Relaxed structures from a DFT study of an adlayer of OH on Si-terminated Mo5Si3(110)

They can include metastable forms and reference structures, such as a clean host or a free molecule. Learned potentials proposed many of the starting structures, and made any amorphous part.

A slab (H8Mo30O8Si24), relaxed in rev-vdW-DF2 with the first 21 atoms held:
70
Lattice="10.0396 0 0 -0.743 10.012 0 0 0 22.5" pbc="T T F"
Si 9.141 0.834 6
Si 7.344 2.503 6
Si 5.547 4.172 6
Si 3.75 5.84 6
Si 1.953 7.509 6
Si 0.156 9.178 6
Mo 6.842 0.161 7.01
Mo 1.4 1.508 7.01
Mo 3.248 3.498 7.01
Mo 7.846 4.845 7.01
Mo -0.346 6.835 7.01
Mo 4.251 8.183 7.01
Si 4.121 0.834 7.129
Si 0.527 4.172 7.129
Si 6.973 7.509 7.129
Mo 8.93 2.409 8.058
Mo 5.758 2.597 8.058
Mo 5.335 5.746 8.058
Mo 2.164 5.935 8.058
Mo 1.741 9.083 8.058
Mo 8.61 9.272 8.058
Mo 5.013 0.031 9.427
Si 0.742 0.798 9.387
Si 7.497 0.856 9.384
Mo 3.222 1.642 9.387
Mo 1.413 3.346 9.381
Si 7.209 4.117 9.378
Si 3.898 4.176 9.379
Mo -0.365 4.992 9.411
Mo 7.858 6.676 9.43
Si 0.288 7.548 9.385
Si 3.614 7.512 9.376
Mo 6.088 8.336 9.471
Mo 2.133 5.937 10.73
Mo 8.934 2.428 10.823
Mo 5.398 5.802 10.754
Mo 1.795 9.088 10.846
Mo 8.564 9.197 10.825
Mo 5.715 2.58 10.861
Mo 6.748 0.203 11.746
Mo 1.354 1.505 11.684
Mo 3.227 3.536 11.693
Si 0.618 4.081 11.732
Mo 7.881 4.879 11.725
Si 3.958 0.975 11.781
Mo -0.334 6.779 11.768
Mo 4.231 8.234 11.786
Si 6.991 7.506 11.932
Si 3.765 5.859 12.658
Si 9.054 0.738 12.823
Si 7.37 2.57 12.843
Si 5.531 4.272 12.847
Si 0.2 9.168 12.823
Si 1.93 7.377 12.866
O 5.04 9.319 13.416
O 8.797 5.78 13.484
O 6.9 7.559 13.629
H 5.685 8.761 13.926
H 9.364 5.206 14.032
H 7.539 6.921 14.032
O 8.928 0.621 14.502
O 7.517 2.748 14.511
O 5.439 4.34 14.509
O 0.319 9.317 14.506
O 1.869 7.228 14.576
H 9.719 0.171 14.9
H 7.98 1.964 14.909
H 6.2 3.876 14.935
H 0.808 8.557 14.911
H 2.746 7.208 15.001

A slab (H10Mo30O10Si24), relaxed in rev-vdW-DF2 with the first 21 atoms held:
74
Lattice="10.0396 0 0 -0.743 10.012 0 0 0 22.5" pbc="T T F"
Si 9.141 0.834 6
Si 7.344 2.503 6
Si 5.547 4.172 6
Si 3.75 5.84 6
Si 1.953 7.509 6
Si 0.156 9.178 6
Mo 6.842 0.161 7.01
Mo 1.4 1.508 7.01
Mo 3.248 3.498 7.01
Mo 7.846 4.845 7.01
Mo -0.346 6.835 7.01
Mo 4.251 8.183 7.01
Si 4.121 0.834 7.129
Si 0.527 4.172 7.129
Si 6.973 7.509 7.129
Mo 8.93 2.409 8.058
Mo 5.758 2.597 8.058
Mo 5.335 5.746 8.058
Mo 2.164 5.935 8.058
Mo 1.741 9.083 8.058
Mo 8.61 9.272 8.058
Mo 5.01 0.009 9.375
Si 0.751 0.803 9.393
Si 7.491 0.859 9.387
Mo 3.223 1.668 9.383
Mo 1.42 3.343 9.377
Si 7.212 4.133 9.381
Si 3.903 4.197 9.393
Mo -0.367 5.001 9.379
Mo 7.861 6.684 9.427
Si 0.317 7.52 9.38
Si 3.603 7.484 9.387
Mo 6.084 8.333 9.489
Mo 8.963 2.407 10.828
Mo 5.734 2.59 10.825
Mo 5.4 5.804 10.828
Mo 2.168 5.902 10.827
Mo 1.746 9.107 10.825
Mo 8.556 9.203 10.828
Si 4.068 0.883 11.643
Si 0.525 4.173 11.638
Mo 7.862 4.876 11.74
Mo -0.376 6.816 11.739
Mo 6.74 0.223 11.758
Mo 1.395 1.57 11.767
Mo 3.184 3.499 11.766
Mo 4.181 8.28 11.758
Si 6.982 7.5 11.934
Si 9.021 0.701 12.841
Si 7.439 2.583 12.847
Si 5.493 4.111 12.83
Si 3.873 5.97 12.841
Si 1.881 7.407 12.846
Si 0.211 9.234 12.83
O 5.052 9.293 13.406
O 2.248 2.576 13.471
O 8.807 5.806 13.475
O 6.911 7.567 13.629
H 5.673 8.717 13.925
H 9.395 5.261 14.03
H 7.578 6.95 14.021
H 2.809 2.059 14.079
O 8.926 0.577 14.524
O 7.655 2.788 14.516
O 5.353 3.91 14.508
O 3.988 6.07 14.525
O 1.688 7.173 14.515
O 0.396 9.384 14.509
H 9.748 0.172 14.908
H 8.085 1.983 14.914
H 6.19 3.541 14.898
H 4.449 5.278 14.909
H 2.522 6.803 14.913
H 0.824 8.575 14.898

A slab (H10Mo30O10Si24), relaxed in rev-vdW-DF2 with the first 21 atoms held:
74
Lattice="10.0396 0 0 -0.743 10.012 0 0 0 22.5" pbc="T T F"
Si 9.141 0.834 6
Si 7.344 2.503 6
Si 5.547 4.172 6
Si 3.75 5.84 6
Si 1.953 7.509 6
Si 0.156 9.178 6
Mo 6.842 0.161 7.01
Mo 1.4 1.508 7.01
Mo 3.248 3.498 7.01
Mo 7.846 4.845 7.01
Mo -0.346 6.835 7.01
Mo 4.251 8.183 7.01
Si 4.121 0.834 7.129
Si 0.527 4.172 7.129
Si 6.973 7.509 7.129
Mo 8.93 2.409 8.058
Mo 5.758 2.597 8.058
Mo 5.335 5.746 8.058
Mo 2.164 5.935 8.058
Mo 1.741 9.083 8.058
Mo 8.61 9.272 8.058
Mo 5.013 0.006 9.371
Si 0.764 0.804 9.376
Si 7.492 0.867 9.382
Mo 3.241 1.652 9.405
Mo 1.424 3.339 9.417
Si 7.218 4.135 9.386
Si 3.903 4.184 9.376
Mo 7.876 6.67 9.367
Si 0.316 7.513 9.386
Si 3.595 7.483 9.382
Mo 6.096 8.322 9.44
Mo -0.35 4.986 9.498
Mo 8.989 2.454 10.821
Mo 5.745 2.587 10.81
Mo 5.382 5.746 10.804
Mo 2.123 5.872 10.821
Mo 1.751 9.098 10.81
Mo 8.612 9.226 10.804
Mo 6.817 0.246 11.695
Si 4.184 0.775 11.698
Mo 1.428 1.529 11.746
Mo 3.228 3.469 11.745
Si 6.933 7.545 11.742
Mo 4.164 8.2 11.696
Mo 7.765 4.955 11.772
Mo -0.463 6.906 11.771
Si 0.558 4.143 11.914
Si 9.103 0.771 12.798
Si 7.463 2.627 12.839
Si 3.809 5.883 12.798
Si 1.836 7.38 12.839
Si 5.475 4.072 12.851
Si 0.249 9.256 12.851
O 5.953 8.456 13.055
O 8.678 5.926 13.418
O 2.376 2.455 13.478
O 0.481 4.215 13.611
H 9.309 5.34 13.916
H 2.964 1.91 14.032
H 1.146 3.596 14.003
H 6.073 8.348 14.021
O 8.88 0.504 14.466
O 7.605 2.733 14.524
O 5.305 3.873 14.529
O 4.055 6.12 14.467
O 1.738 7.227 14.524
O 0.431 9.435 14.531
H 9.71 0.136 14.874
H 8.04 1.923 14.897
H 6.143 3.506 14.92
H 4.482 5.318 14.874
H 2.577 6.851 14.897
H 0.857 8.625 14.92

A slab (H10Mo30O10Si24), relaxed in rev-vdW-DF2 with the first 21 atoms held:
74
Lattice="10.0396 0 0 -0.743 10.012 0 0 0 22.5" pbc="T T F"
Si 9.141 0.834 6
Si 7.344 2.503 6
Si 5.547 4.172 6
Si 3.75 5.84 6
Si 1.953 7.509 6
Si 0.156 9.178 6
Mo 6.842 0.161 7.01
Mo 1.4 1.508 7.01
Mo 3.248 3.498 7.01
Mo 7.846 4.845 7.01
Mo -0.346 6.835 7.01
Mo 4.251 8.183 7.01
Si 4.121 0.834 7.129
Si 0.527 4.172 7.129
Si 6.973 7.509 7.129
Mo 8.93 2.409 8.058
Mo 5.758 2.597 8.058
Mo 5.335 5.746 8.058
Mo 2.164 5.935 8.058
Mo 1.741 9.083 8.058
Mo 8.61 9.272 8.058
Mo 5.011 0.009 9.377
Si 0.755 0.8 9.393
Si 7.486 0.859 9.385
Mo 3.224 1.668 9.388
Mo 1.421 3.342 9.379
Si 7.207 4.132 9.38
Si 3.906 4.194 9.394
Mo -0.366 5.001 9.381
Mo 7.862 6.683 9.43
Si 0.318 7.525 9.381
Si 3.603 7.489 9.385
Mo 6.085 8.333 9.478
Mo 8.964 2.403 10.814
Mo 5.733 2.587 10.841
Mo 5.399 5.806 10.827
Mo 2.172 5.9 10.814
Mo 1.75 9.109 10.841
Mo 8.555 9.204 10.827
Si 4.079 0.873 11.648
Si 0.538 4.162 11.645
Mo 7.876 4.869 11.732
Mo -0.367 6.803 11.733
Mo 6.749 0.215 11.758
Mo 1.393 1.566 11.772
Mo 3.189 3.501 11.773
Mo 4.19 8.272 11.758
Si 6.978 7.504 11.93
Si 9.039 0.712 12.841
Si 7.442 2.579 12.841
Si 5.515 4.13 12.83
Si 3.864 5.952 12.841
Si 1.884 7.405 12.841
Si 0.194 9.213 12.83
O 5.055 9.29 13.404
O 2.425 2.408 13.464
O 8.8 5.811 13.474
O 6.914 7.564 13.625
H 5.673 8.716 13.927
H 9.384 5.271 14.036
H 7.581 6.944 14.012
H 1.895 2.901 14.116
O 8.921 0.587 14.524
O 7.673 2.792 14.509
O 5.421 3.995 14.512
O 3.981 6.078 14.525
O 1.689 7.16 14.509
O 0.322 9.315 14.512
H 9.717 0.132 14.91
H 8.079 1.976 14.91
H 6.245 3.59 14.894
H 4.493 5.317 14.91
H 2.533 6.815 14.91
H 0.787 8.523 14.893

A slab (H10Mo30O10Si24), relaxed in rev-vdW-DF2 with the first 21 atoms held:
74
Lattice="10.0396 0 0 -0.743 10.012 0 0 0 22.5" pbc="T T F"
Si 9.141 0.834 6
Si 7.344 2.503 6
Si 5.547 4.172 6
Si 3.75 5.84 6
Si 1.953 7.509 6
Si 0.156 9.178 6
Mo 6.842 0.161 7.01
Mo 1.4 1.508 7.01
Mo 3.248 3.498 7.01
Mo 7.846 4.845 7.01
Mo -0.346 6.835 7.01
Mo 4.251 8.183 7.01
Si 4.121 0.834 7.129
Si 0.527 4.172 7.129
Si 6.973 7.509 7.129
Mo 8.93 2.409 8.058
Mo 5.758 2.597 8.058
Mo 5.335 5.746 8.058
Mo 2.164 5.935 8.058
Mo 1.741 9.083 8.058
Mo 8.61 9.272 8.058
Mo 4.998 0.014 9.411
Si 0.755 0.805 9.383
Si 7.471 0.868 9.376
Mo 3.232 1.667 9.372
Mo 1.408 3.361 9.434
Si 3.916 4.205 9.391
Si 7.174 4.166 9.381
Mo 9.661 5.008 9.364
Si 0.281 7.544 9.382
Si 3.602 7.49 9.379
Mo 6.076 8.341 9.414
Mo 7.846 6.693 9.488
Mo 8.925 2.452 10.8
Mo 5.75 2.58 10.825
Mo 2.118 5.934 10.806
Mo 1.759 9.088 10.809
Mo 8.541 9.23 10.814
Mo 5.392 5.833 10.857
Si 4.052 0.897 11.709
Mo 1.426 1.415 11.703
Mo 3.331 3.48 11.699
Si 0.567 4.131 11.738
Mo 6.815 0.141 11.754
Mo 7.959 4.767 11.755
Mo -0.276 6.714 11.754
Mo 4.263 8.216 11.758
Si 6.953 7.555 11.93
Si 9.185 0.912 12.798
Si 5.648 4.292 12.842
Si 3.686 5.811 12.81
Si 0.027 9.065 12.809
Si 7.262 2.427 12.862
Si 2.004 7.603 12.858
O 1.538 3.227 13.055
O 8.861 5.699 13.416
O 5.007 9.319 13.423
O 7.044 7.561 13.676
H 8.186 6.218 13.918
H 1.415 3.323 14.022
H 7.781 8.126 14.008
H 5.598 8.737 13.956
O 9.44 1.175 14.466
O 7.157 2.316 14.547
O 5.778 4.479 14.521
O 3.446 5.558 14.477
O -0.365 8.814 14.467
O 2.054 7.73 14.55
H 8.629 1.583 14.879
H 6.704 3.114 14.93
H 4.939 4.844 14.905
H 2.977 6.332 14.888
H 1.179 8.004 14.919
H -0.636 9.679 14.878

A slab (H12Mo30O12Si24), relaxed in rev-vdW-DF2 with the first 21 atoms held:
78
Lattice="10.0396 0 0 -0.743 10.012 0 0 0 22.5" pbc="T T F"
Si 9.141 0.834 6
Si 7.344 2.503 6
Si 5.547 4.172 6
Si 3.75 5.84 6
Si 1.953 7.509 6
Si 0.156 9.178 6
Mo 6.842 0.161 7.01
Mo 1.4 1.508 7.01
Mo 3.248 3.498 7.01
Mo 7.846 4.845 7.01
Mo -0.346 6.835 7.01
Mo 4.251 8.183 7.01
Si 4.121 0.834 7.129
Si 0.527 4.172 7.129
Si 6.973 7.509 7.129
Mo 8.93 2.409 8.058
Mo 5.758 2.597 8.058
Mo 5.335 5.746 8.058
Mo 2.164 5.935 8.058
Mo 1.741 9.083 8.058
Mo 8.61 9.272 8.058
Mo 5.006 0.012 9.413
Si 0.752 0.802 9.37
Si 7.499 0.859 9.37
Mo 3.235 1.657 9.441
Mo 1.412 3.35 9.413
Si 7.198 4.138 9.37
Si 3.905 4.196 9.37
Mo -0.359 4.995 9.441
Mo 7.857 6.686 9.413
Si 0.31 7.534 9.369
Si 3.604 7.476 9.369
Mo 6.086 8.332 9.441
Mo 8.972 2.449 10.809
Mo 5.722 2.552 10.809
Mo 5.378 5.785 10.809
Mo 2.128 5.889 10.808
Mo 1.784 9.123 10.808
Mo 8.573 9.227 10.808
Mo 6.78 0.178 11.713
Mo 1.379 1.568 11.713
Mo 3.186 3.514 11.713
Mo 7.824 4.906 11.713
Mo -0.408 6.852 11.713
Mo 4.231 8.243 11.713
Si 4.101 0.853 11.91
Si 0.507 4.191 11.91
Si 6.952 7.528 11.91
Si 9.06 0.75 12.809
Si 7.422 2.59 12.809
Si 5.466 4.088 12.81
Si 3.826 5.926 12.809
Si 1.872 7.426 12.809
Si 0.232 9.264 12.809
O 2.281 2.544 13.412
O 8.726 5.881 13.411
O 5.131 9.218 13.412
O 4.063 0.884 13.607
O 0.472 4.224 13.608
O 6.917 7.561 13.608
H 2.928 1.943 13.884
H 9.372 5.279 13.884
H 5.779 8.617 13.884
H 4.747 0.252 13.962
H 1.154 3.59 13.962
H 7.599 6.927 13.963
O 8.934 0.617 14.487
O 7.548 2.727 14.486
O 5.343 3.955 14.487
O 3.948 6.058 14.487
O 1.753 7.3 14.487
O 0.355 9.399 14.486
H 9.74 0.184 14.878
H 8.037 1.953 14.878
H 6.152 3.526 14.879
H 4.439 5.285 14.878
H 2.561 6.867 14.878
H 0.852 8.629 14.877

A slab (H12Mo30O12Si24), relaxed in rev-vdW-DF2 with the first 21 atoms held:
78
Lattice="10.0396 0 0 -0.743 10.012 0 0 0 22.5" pbc="T T F"
Si 9.141 0.834 6
Si 7.344 2.503 6
Si 5.547 4.172 6
Si 3.75 5.84 6
Si 1.953 7.509 6
Si 0.156 9.178 6
Mo 6.842 0.161 7.01
Mo 1.4 1.508 7.01
Mo 3.248 3.498 7.01
Mo 7.846 4.845 7.01
Mo -0.346 6.835 7.01
Mo 4.251 8.183 7.01
Si 4.121 0.834 7.129
Si 0.527 4.172 7.129
Si 6.973 7.509 7.129
Mo 8.93 2.409 8.058
Mo 5.758 2.597 8.058
Mo 5.335 5.746 8.058
Mo 2.164 5.935 8.058
Mo 1.741 9.083 8.058
Mo 8.61 9.272 8.058
Si 0.803 0.814 9.368
Si 7.476 0.873 9.379
Mo 3.237 1.673 9.377
Mo 1.429 3.373 9.437
Si 3.918 4.206 9.376
Si 7.19 4.161 9.359
Mo -0.364 4.995 9.418
Mo 7.872 6.694 9.431
Si 0.307 7.523 9.423
Si 3.6 7.465 9.394
Mo 6.085 8.334 9.432
Mo 4.263 10 9.367
Mo 8.581 9.287 10.708
Mo 9.001 2.483 10.779
Mo 5.782 2.574 10.81
Mo 5.386 5.811 10.825
Mo 2.114 5.894 10.856
Mo 1.741 9.082 10.9
Si 4.133 0.864 11.612
Mo 1.43 1.57 11.736
Mo 3.259 3.501 11.726
Mo 7.832 4.899 11.711
Mo 4.279 8.291 11.749
Mo 6.829 0.206 11.765
Mo -0.445 6.849 11.827
Si 0.527 4.21 11.91
Si 6.95 7.57 11.896
Si 9.177 0.806 12.777
Si 7.49 2.584 12.816
Si 5.52 4.095 12.819
Si 3.856 5.921 12.824
Si 2.022 7.468 12.835
Si 0.546 9.541 13.121
O 2.39 2.516 13.447
O 8.639 5.75 13.445
O 5.067 9.337 13.422
O 0.512 4.19 13.613
O 7 7.67 13.642
O -0.482 8.231 13.562
H 9.286 5.146 13.911
H 8.606 8.335 13.857
H 5.67 8.754 13.948
H 2.868 1.89 14.027
H 1.217 3.583 13.963
H 7.375 6.817 13.987
O 9.145 0.648 14.5
O 7.64 2.749 14.496
O 5.387 3.904 14.496
O 3.969 6.006 14.511
O 1.848 7.426 14.509
O 1.898 -0.001 14.619
H -0.014 0.678 14.936
H 8.111 1.967 14.883
H 6.216 3.507 14.88
H 4.436 5.215 14.892
H 2.605 6.907 14.892
H 1.488 9.21 15.088

A slab (H12Mo30O12Si24), relaxed in rev-vdW-DF2 with the first 21 atoms held:
78
Lattice="10.0396 0 0 -0.743 10.012 0 0 0 22.5" pbc="T T F"
Si 9.141 0.834 6
Si 7.344 2.503 6
Si 5.547 4.172 6
Si 3.75 5.84 6
Si 1.953 7.509 6
Si 0.156 9.178 6
Mo 6.842 0.161 7.01
Mo 1.4 1.508 7.01
Mo 3.248 3.498 7.01
Mo 7.846 4.845 7.01
Mo -0.346 6.835 7.01
Mo 4.251 8.183 7.01
Si 4.121 0.834 7.129
Si 0.527 4.172 7.129
Si 6.973 7.509 7.129
Mo 8.93 2.409 8.058
Mo 5.758 2.597 8.058
Mo 5.335 5.746 8.058
Mo 2.164 5.935 8.058
Mo 1.741 9.083 8.058
Mo 8.61 9.272 8.058
Si 0.8 0.827 9.358
Si 7.478 0.869 9.38
Mo 3.253 1.66 9.449
Mo 1.423 3.368 9.423
Si 3.912 4.194 9.357
Si 7.177 4.152 9.37
Mo -0.369 4.99 9.433
Mo 7.877 6.679 9.376
Si 0.298 7.529 9.43
Si 3.602 7.466 9.398
Mo 6.078 8.342 9.36
Mo 4.258 10.001 9.435
Mo 8.636 9.313 10.713
Mo 5.749 2.518 10.819
Mo 8.975 2.494 10.791
Mo 5.344 5.751 10.812
Mo 2.077 5.907 10.842
Mo 1.77 9.103 10.891
Si 6.968 7.552 11.608
Mo 1.411 1.591 11.715
Mo 3.216 3.55 11.697
Mo 7.771 4.92 11.728
Mo 6.907 0.131 11.765
Mo 9.51 6.874 11.842
Mo 4.349 8.219 11.762
Si 4.17 0.827 11.907
Si 0.484 4.227 11.91
Si 9.189 0.831 12.807
Si 7.434 2.559 12.806
Si 5.453 4.041 12.826
Si 3.82 5.897 12.837
Si 2.051 7.486 12.787
Si 0.513 9.508 13.085
O 2.349 2.627 13.401
O 8.548 5.821 13.439
O 5.296 9.164 13.506
O 4.161 0.854 13.643
O 0.418 4.224 13.609
O -0.57 8.255 13.605
H 3.042 2.116 13.887
H 9.184 5.204 13.897
H 4.922 0.299 13.972
H 1.154 3.662 13.967
H 5.89 8.623 14.056
O 1.664 7.259 14.407
H -0.165 7.773 14.369
O 9.203 0.787 14.521
O 7.538 2.708 14.488
O 5.308 3.87 14.5
O 3.911 5.99 14.524
H 2.7 0.272 14.576
O 1.028 9.953 14.621
H 0.066 0.747 14.917
H 8.133 2.008 14.872
H 6.134 3.474 14.891
H 4.379 5.196 14.9
H 2.396 6.774 14.866

A slab (H12Mo30O12Si24), relaxed in rev-vdW-DF2 with the first 21 atoms held:
78
Lattice="10.0396 0 0 -0.743 10.012 0 0 0 22.5" pbc="T T F"
Si 9.141 0.834 6
Si 7.344 2.503 6
Si 5.547 4.172 6
Si 3.75 5.84 6
Si 1.953 7.509 6
Si 0.156 9.178 6
Mo 6.842 0.161 7.01
Mo 1.4 1.508 7.01
Mo 3.248 3.498 7.01
Mo 7.846 4.845 7.01
Mo -0.346 6.835 7.01
Mo 4.251 8.183 7.01
Si 4.121 0.834 7.129
Si 0.527 4.172 7.129
Si 6.973 7.509 7.129
Mo 8.93 2.409 8.058
Mo 5.758 2.597 8.058
Mo 5.335 5.746 8.058
Mo 2.164 5.935 8.058
Mo 1.741 9.083 8.058
Mo 8.61 9.272 8.058
Mo -0.366 4.999 9.348
Si 0.799 0.822 9.374
Si 7.473 0.86 9.365
Mo 1.437 3.364 9.36
Si 3.907 4.217 9.382
Si 7.197 4.15 9.358
Mo 7.879 6.686 9.433
Si 0.319 7.522 9.431
Si 3.605 7.461 9.388
Mo 6.092 8.326 9.416
Mo 4.255 9.999 9.425
Mo 3.248 1.668 9.472
Mo 8.61 9.25 10.704
Mo 8.953 2.433 10.777
Mo 5.739 2.559 10.794
Mo 5.41 5.788 10.824
Mo 2.137 5.95 10.885
Mo 1.756 9.14 10.904
Si 0.492 4.214 11.605
Mo 6.876 0.161 11.736
Mo 3.18 3.585 11.742
Mo 7.861 4.859 11.705
Mo 4.332 8.25 11.725
Mo 1.351 1.627 11.76
Mo -0.4 6.767 11.836
Si 4.149 0.885 11.889
Si 6.994 7.507 11.888
Si 9.142 0.753 12.799
Si 7.424 2.515 12.793
Si 5.466 4.06 12.811
Si 3.889 5.944 12.846
Si 2.118 7.583 12.84
Si 0.522 9.556 13.13
O 2.205 2.682 13.391
O 5.183 9.231 13.432
O 8.737 5.611 13.496
O -0.458 8.168 13.499
O 4.15 1.026 13.573
O 7.076 7.57 13.649
H 8.638 8.218 13.842
H 2.811 2.098 13.918
H 5.803 8.626 13.919
H 4.772 0.358 13.962
H 9.269 4.972 14.007
H 7.377 6.699 14.007
O 9.047 0.565 14.508
O 7.664 2.745 14.463
O 5.44 3.972 14.499
O 4.022 6.066 14.527
O 1.913 7.508 14.51
O 0.921 10.005 14.7
H 8.093 1.939 14.858
H 6.26 3.545 14.863
H 4.488 5.277 14.914
H 2.674 6.998 14.897
H 9.932 0.534 14.95
H 1.3 9.229 15.171

A slab (H14Mo30O14Si24), relaxed in rev-vdW-DF2 with the first 21 atoms held:
82
Lattice="10.0396 0 0 -0.743 10.012 0 0 0 22.5" pbc="T T F"
Si 9.141 0.834 6
Si 7.344 2.503 6
Si 5.547 4.172 6
Si 3.75 5.84 6
Si 1.953 7.509 6
Si 0.156 9.178 6
Mo 6.842 0.161 7.01
Mo 1.4 1.508 7.01
Mo 3.248 3.498 7.01
Mo 7.846 4.845 7.01
Mo -0.346 6.835 7.01
Mo 4.251 8.183 7.01
Si 4.121 0.834 7.129
Si 0.527 4.172 7.129
Si 6.973 7.509 7.129
Mo 8.93 2.409 8.058
Mo 5.758 2.597 8.058
Mo 5.335 5.746 8.058
Mo 2.164 5.935 8.058
Mo 1.741 9.083 8.058
Mo 8.61 9.272 8.058
Si 0.805 0.814 9.345
Si 7.201 4.197 9.336
Mo 5 -0.001 9.405
Si 7.489 0.861 9.359
Mo 3.246 1.674 9.427
Mo 1.425 3.367 9.406
Si 3.888 4.217 9.414
Mo -0.341 5.004 9.404
Mo 7.874 6.699 9.423
Si 0.324 7.531 9.409
Si 3.586 7.468 9.394
Mo 6.076 8.326 9.404
Mo 5.781 2.608 10.698
Mo 8.606 9.29 10.699
Mo 9.005 2.49 10.768
Mo 5.369 5.777 10.889
Mo 2.127 5.905 10.897
Mo 1.76 9.121 10.89
Mo 6.874 0.209 11.714
Mo 1.411 1.57 11.697
Mo 7.919 4.882 11.669
Mo 4.342 8.291 11.73
Si 4.171 0.869 11.847
Mo 3.27 3.442 11.815
Mo -0.383 6.852 11.793
Si 0.568 4.196 11.894
Si 6.991 7.568 11.852
Si 9.155 0.85 12.77
Si 7.394 2.56 12.765
Si 3.793 5.981 12.818
Si 2.093 7.6 12.834
Si 5.866 4.51 13.045
Si 0.477 9.547 13.107
O 2.214 2.471 13.423
O 8.745 5.768 13.357
O 5.21 9.271 13.43
O -0.487 8.197 13.514
O 4.266 1.005 13.591
O 4.635 3.449 13.555
O 0.527 4.214 13.6
O 7.079 7.673 13.625
H 4.742 2.449 13.77
H 9.412 5.169 13.817
H 8.58 8.173 13.812
H 4.908 0.293 13.908
H 2.76 1.82 13.934
H 5.888 8.673 13.863
H 1.173 3.55 13.964
H 7.011 6.786 14.072
O 9.087 0.748 14.479
O 7.354 2.695 14.459
O 3.705 5.809 14.502
O 1.91 7.603 14.509
O 6.251 5.212 14.57
O 1.676 0.036 14.65
H 9.969 0.687 14.919
H 7.882 1.966 14.872
H 4.558 5.561 14.933
H 2.568 6.967 14.897
H 6.824 4.566 15.04
H 1.32 9.276 15.123

A slab (H14Mo30O14Si24), relaxed in rev-vdW-DF2 with the first 21 atoms held:
82
Lattice="10.0396 0 0 -0.743 10.012 0 0 0 22.5" pbc="T T F"
Si 9.141 0.834 6
Si 7.344 2.503 6
Si 5.547 4.172 6
Si 3.75 5.84 6
Si 1.953 7.509 6
Si 0.156 9.178 6
Mo 6.842 0.161 7.01
Mo 1.4 1.508 7.01
Mo 3.248 3.498 7.01
Mo 7.846 4.845 7.01
Mo -0.346 6.835 7.01
Mo 4.251 8.183 7.01
Si 4.121 0.834 7.129
Si 0.527 4.172 7.129
Si 6.973 7.509 7.129
Mo 8.93 2.409 8.058
Mo 5.758 2.597 8.058
Mo 5.335 5.746 8.058
Mo 2.164 5.935 8.058
Mo 1.741 9.083 8.058
Mo 8.61 9.272 8.058
Si 0.797 0.834 9.349
Mo 5.008 0.006 9.418
Si 7.479 0.87 9.351
Mo 3.246 1.656 9.424
Mo 1.437 3.374 9.43
Si 3.906 4.205 9.408
Si 7.18 4.155 9.359
Mo -0.362 4.987 9.399
Mo 7.869 6.678 9.421
Si 0.293 7.54 9.419
Si 3.638 7.469 9.377
Mo 6.094 8.329 9.41
Mo 2.107 5.945 10.748
Mo 8.634 9.282 10.683
Mo 8.973 2.475 10.755
Mo 5.74 2.568 10.805
Mo 5.358 5.776 10.882
Mo 1.789 9.132 10.876
Mo 6.902 0.184 11.705
Mo 1.389 1.576 11.713
Mo 7.893 4.894 11.703
Mo 4.324 8.284 11.724
Mo 3.16 3.564 11.787
Mo -0.358 6.812 11.83
Si 7.013 7.563 11.832
Si 4.174 0.898 11.866
Si 0.502 4.204 11.903
Si 9.189 0.799 12.766
Si 7.445 2.551 12.791
Si 5.625 4.138 12.766
Si 2.094 7.492 12.807
Si 4.174 6.219 13.112
Si 0.581 9.543 13.113
O 2.295 2.466 13.405
O 8.675 5.745 13.445
O 5.224 9.263 13.403
O -0.432 8.209 13.503
O 4.238 1.006 13.562
O 0.396 4.088 13.607
O 3.107 4.916 13.583
O 7.14 7.678 13.58
H 2.944 1.839 13.849
H 8.636 8.279 13.777
H 4.863 0.318 13.919
H 9.31 5.118 13.908
H 7.487 6.806 13.922
H 5.835 8.643 13.887
H 1.122 3.516 13.964
H 3.483 4.403 14.336
O 9.114 0.63 14.475
O 7.467 2.607 14.486
O 5.399 4.078 14.456
O 1.971 7.479 14.511
O 4.67 6.679 14.662
O 0.993 10.008 14.678
H 6.107 3.488 14.841
H -0.041 0.601 14.914
H 7.992 1.853 14.86
H 2.844 7.314 14.935
H 5.076 5.925 15.138
H 1.312 9.212 15.157
